Relaxed structures from a DFT study of these cases:
- Si in place of one Co atom 0.2 Å below the Al/Co-terminated CoAl(110) surface
- Si in place of one Co atom 2.1 Å below the Al/Co-terminated CoAl(110) surface
- Si in place of one Co atom 4.1 Å below the Al/Co-terminated CoAl(110) surface

They can include metastable forms, forms that only their symmetry keeps from distorting, and reference structures, such as a clean host or a free molecule. Many lattices were held, and may come from another functional. Learned potentials proposed many of the starting structures, and made any amorphous part.

A slab (36 Al, 35 Co and 1 Si atoms), relaxed in rev-vdW-DF2 with the first 24 atoms held:
72
Lattice="8.509 0 0 -2.8363 8.0223 0 0 0 23.5" pbc="T T F"
Al 0 0 5.5
Co 6.145 0.669 5.5
Al 3.782 1.337 5.5
Co 1.418 2.006 5.5
Al -0.945 2.674 5.5
Co 5.2 3.343 5.5
Al 2.836 4.011 5.5
Co 0.473 4.68 5.5
Al -1.891 5.348 5.5
Co 4.255 6.017 5.5
Al 1.891 6.685 5.5
Co -0.473 7.354 5.5
Co 4.255 0 7.506
Al 1.891 0.669 7.506
Co -0.473 1.337 7.506
Al 5.673 2.006 7.506
Co 3.309 2.674 7.506
Al 0.945 3.343 7.506
Co -1.418 4.011 7.506
Al 4.727 4.68 7.506
Co 2.364 5.348 7.506
Al 0 6.017 7.506
Co -2.364 6.685 7.506
Al 3.782 7.354 7.506
Al 0 0 9.494
Co 6.144 0.665 9.516
Al 3.781 1.338 9.506
Co 1.42 2.004 9.515
Al -0.944 2.668 9.501
Co 5.201 3.344 9.517
Al 2.836 4.011 9.505
Co 0.472 4.679 9.517
Al -1.893 5.354 9.501
Co 4.253 6.019 9.515
Al 1.891 6.684 9.506
Co -0.472 7.357 9.516
Co 4.255 0 11.513
Al 1.888 0.668 11.54
Co -0.464 1.315 11.499
Al 5.67 2.005 11.523
Co 3.308 2.676 11.518
Al 0.949 3.343 11.525
Co -1.418 4.011 11.489
Al 4.724 4.679 11.525
Co 2.365 5.346 11.518
Al 0.003 6.017 11.523
Co -2.372 6.707 11.499
Al 3.785 7.354 11.54
Al -0.937 2.658 13.423
Al 6.61 5.364 13.423
Co 6.158 0.687 13.527
Al 3.774 1.326 13.517
Co 1.404 2.012 13.531
Al 2.836 4.011 13.54
Co 4.269 6.011 13.531
Al 1.899 6.696 13.517
Co -0.485 7.335 13.527
Al 0 0 13.638
Co 5.235 3.351 13.557
Co 0.438 4.671 13.558
Co 4.255 0 15.442
Co 3.322 2.611 15.437
Co 2.351 5.411 15.437
Co -0.57 1.66 15.477
Co 6.243 6.362 15.477
Al 1.822 0.634 15.639
Al 3.851 7.388 15.639
Al 5.563 1.918 15.708
Al 1.121 3.378 15.696
Si -1.418 4.011 15.659
Al 4.553 4.644 15.696
Al 0.11 6.104 15.708

A slab (36 Al, 35 Co and 1 Si atoms), relaxed in rev-vdW-DF2 with the first 24 atoms held:
72
Lattice="8.509 0 0 -2.8363 8.0223 0 0 0 23.5" pbc="T T F"
Al 0 0 5.5
Co 6.145 0.669 5.5
Al 3.782 1.337 5.5
Co 1.418 2.006 5.5
Al -0.945 2.674 5.5
Co 5.2 3.343 5.5
Al 2.836 4.011 5.5
Co 0.473 4.68 5.5
Al -1.891 5.348 5.5
Co 4.255 6.017 5.5
Al 1.891 6.685 5.5
Co -0.473 7.354 5.5
Co 4.255 0 7.506
Al 1.891 0.669 7.506
Co -0.473 1.337 7.506
Al 5.673 2.006 7.506
Co 3.309 2.674 7.506
Al 0.945 3.343 7.506
Co -1.418 4.011 7.506
Al 4.727 4.68 7.506
Co 2.364 5.348 7.506
Al 0 6.017 7.506
Co -2.364 6.685 7.506
Al 3.782 7.354 7.506
Al 0.002 0.001 9.501
Co 6.146 0.67 9.52
Al 3.789 1.34 9.509
Co 1.418 2.006 9.513
Al 7.557 2.671 9.509
Co 5.2 3.341 9.52
Al 2.835 4.01 9.501
Co 0.459 4.672 9.501
Al -1.891 5.348 9.5
Co 4.254 6.017 9.532
Al 1.891 6.685 9.5
Co -0.459 7.361 9.501
Al 1.905 0.678 11.513
Co 8.027 1.323 11.519
Co 3.319 2.688 11.518
Al 0.931 3.333 11.513
Co 7.076 4.013 11.519
Al 4.722 4.699 11.537
Co 2.342 5.337 11.491
Al 0 6.017 11.504
Co -2.342 6.696 11.491
Al 3.787 7.334 11.538
Co 1.434 8.02 11.519
Al 5.673 2.006 11.561
Al 0.043 0.051 13.52
Co 6.167 0.601 13.544
Al 3.798 1.345 13.543
Co 1.418 2.005 13.507
Al 7.547 2.667 13.543
Co 5.178 3.412 13.544
Al 2.793 3.959 13.52
Co 0.493 4.671 13.499
Al -1.814 5.34 13.518
Al 1.816 6.694 13.518
Co -0.492 7.363 13.499
Si 4.256 6.014 13.985
Co 2.5 5.397 15.425
Co 6.01 6.635 15.425
Co 8.031 1.327 15.464
Co 3.314 2.685 15.464
Co -1.418 4.021 15.457
Co 1.418 8.014 15.457
Al 1.887 0.659 15.64
Al 0.95 3.352 15.64
Al 0.001 6.017 15.623
Al 5.673 2.006 15.672
Al 4.775 4.552 16.079
Al 3.734 7.482 16.076

A slab (36 Al, 35 Co and 1 Si atoms), relaxed in rev-vdW-DF2 with the first 24 atoms held:
72
Lattice="8.509 0 0 -2.8363 8.0223 0 0 0 23.5" pbc="T T F"
Al 0 0 5.5
Co 6.145 0.669 5.5
Al 3.782 1.337 5.5
Co 1.418 2.006 5.5
Al -0.945 2.674 5.5
Co 5.2 3.343 5.5
Al 2.836 4.011 5.5
Co 0.473 4.68 5.5
Al -1.891 5.348 5.5
Co 4.255 6.017 5.5
Al 1.891 6.685 5.5
Co -0.473 7.354 5.5
Co 4.255 0 7.506
Al 1.891 0.669 7.506
Co -0.473 1.337 7.506
Al 5.673 2.006 7.506
Co 3.309 2.674 7.506
Al 0.945 3.343 7.506
Co -1.418 4.011 7.506
Al 4.727 4.68 7.506
Co 2.364 5.348 7.506
Al 0 6.017 7.506
Co -2.364 6.685 7.506
Al 3.782 7.354 7.506
Al 0.002 0 9.502
Co 6.149 0.662 9.517
Al 3.788 1.338 9.509
Co 1.418 2.004 9.513
Al 7.558 2.672 9.511
Co 5.198 3.348 9.52
Al 2.834 4.01 9.5
Co 0.458 4.673 9.502
Al -1.891 5.349 9.504
Co 4.254 6.018 9.527
Al 1.89 6.687 9.499
Co -0.46 7.361 9.504
Al 1.903 0.674 11.522
Co 8.033 1.319 11.517
Al 5.678 2.003 11.517
Co 3.322 2.688 11.512
Al 0.933 3.336 11.516
Co 7.075 4.019 11.528
Co 2.336 5.342 11.473
Al 0.001 6.018 11.518
Co -2.339 6.697 11.489
Co 1.434 8.015 11.524
Al 4.716 4.718 11.562
Al 3.796 7.319 11.566
Co 6.137 0.695 13.51
Al 3.777 1.342 13.529
Co 1.423 2.005 13.506
Al -0.931 2.663 13.531
Co 5.22 3.347 13.526
Al 2.84 4.05 13.47
Co 0.464 4.677 13.514
Al 6.581 5.379 13.515
Al 1.956 6.658 13.519
Co -0.481 7.349 13.513
Al 5.651 7.989 13.527
Co 8.033 1.292 15.449
Co 3.348 2.779 15.411
Si 4.688 4.717 15.365
Co 1.475 8.015 15.418
Co 7.036 4.026 15.48
Co 2.42 5.286 15.455
Co -2.349 6.668 15.529
Al 1.943 0.703 15.639
Al 0.928 3.315 15.631
Al 0.071 6.035 15.557
Al 3.799 7.31 15.631
Al 5.675 2 15.682
Al 6.524 5.292 17.358

A slab (36 Al, 35 Co and 1 Si atoms), relaxed in rev-vdW-DF2 with the first 24 atoms held:
72
Lattice="8.509 0 0 -2.8363 8.0223 0 0 0 23.5" pbc="T T F"
Al 0 0 5.5
Co 6.145 0.669 5.5
Al 3.782 1.337 5.5
Co 1.418 2.006 5.5
Al -0.945 2.674 5.5
Co 5.2 3.343 5.5
Al 2.836 4.011 5.5
Co 0.473 4.68 5.5
Al -1.891 5.348 5.5
Co 4.255 6.017 5.5
Al 1.891 6.685 5.5
Co -0.473 7.354 5.5
Co 4.255 0 7.506
Al 1.891 0.669 7.506
Co -0.473 1.337 7.506
Al 5.673 2.006 7.506
Co 3.309 2.674 7.506
Al 0.945 3.343 7.506
Co -1.418 4.011 7.506
Al 4.727 4.68 7.506
Co 2.364 5.348 7.506
Al 0 6.017 7.506
Co -2.364 6.685 7.506
Al 3.782 7.354 7.506
Al 0 0 9.501
Co 6.136 0.666 9.535
Al 3.772 1.361 9.466
Co 1.42 2.007 9.524
Al -0.943 2.676 9.505
Co 5.194 3.34 9.523
Al 2.836 4.011 9.531
Co 0.478 4.682 9.523
Al 6.615 5.347 9.505
Co 4.252 6.016 9.524
Al 1.901 6.661 9.466
Co -0.463 7.356 9.535
Al 1.803 0.692 11.533
Co 8.01 1.346 11.522
Al 5.71 2.073 11.533
Co 3.325 2.62 11.54
Al 0.957 3.346 11.543
Co -1.419 4.011 11.525
Al 4.715 4.676 11.543
Co 2.347 5.403 11.54
Al -0.038 5.948 11.533
Co -2.338 6.676 11.522
Al 3.868 7.33 11.533
Si 4.253 0 11.627
Co 6.095 0.649 13.477
Co 1.412 2.007 13.529
Co 5.199 3.349 13.53
Co 0.473 4.674 13.53
Co 4.26 6.015 13.529
Co -0.422 7.374 13.476
Al 0 0 13.555
Al 7.556 2.665 13.558
Al 2.836 4.011 13.569
Al -1.883 5.358 13.558
Al 3.758 1.408 13.683
Al 1.915 6.615 13.683
Co 4.254 0 15.511
Co 8.034 1.327 15.47
Co 3.291 2.718 15.544
Co -1.419 4.011 15.464
Co 2.381 5.304 15.544
Co -2.362 6.695 15.47
Al 1.891 0.672 15.693
Al 5.674 2.008 15.694
Al 0.923 3.335 15.696
Al 4.748 4.688 15.695
Al -0.002 6.014 15.694
Al 3.78 7.351 15.693
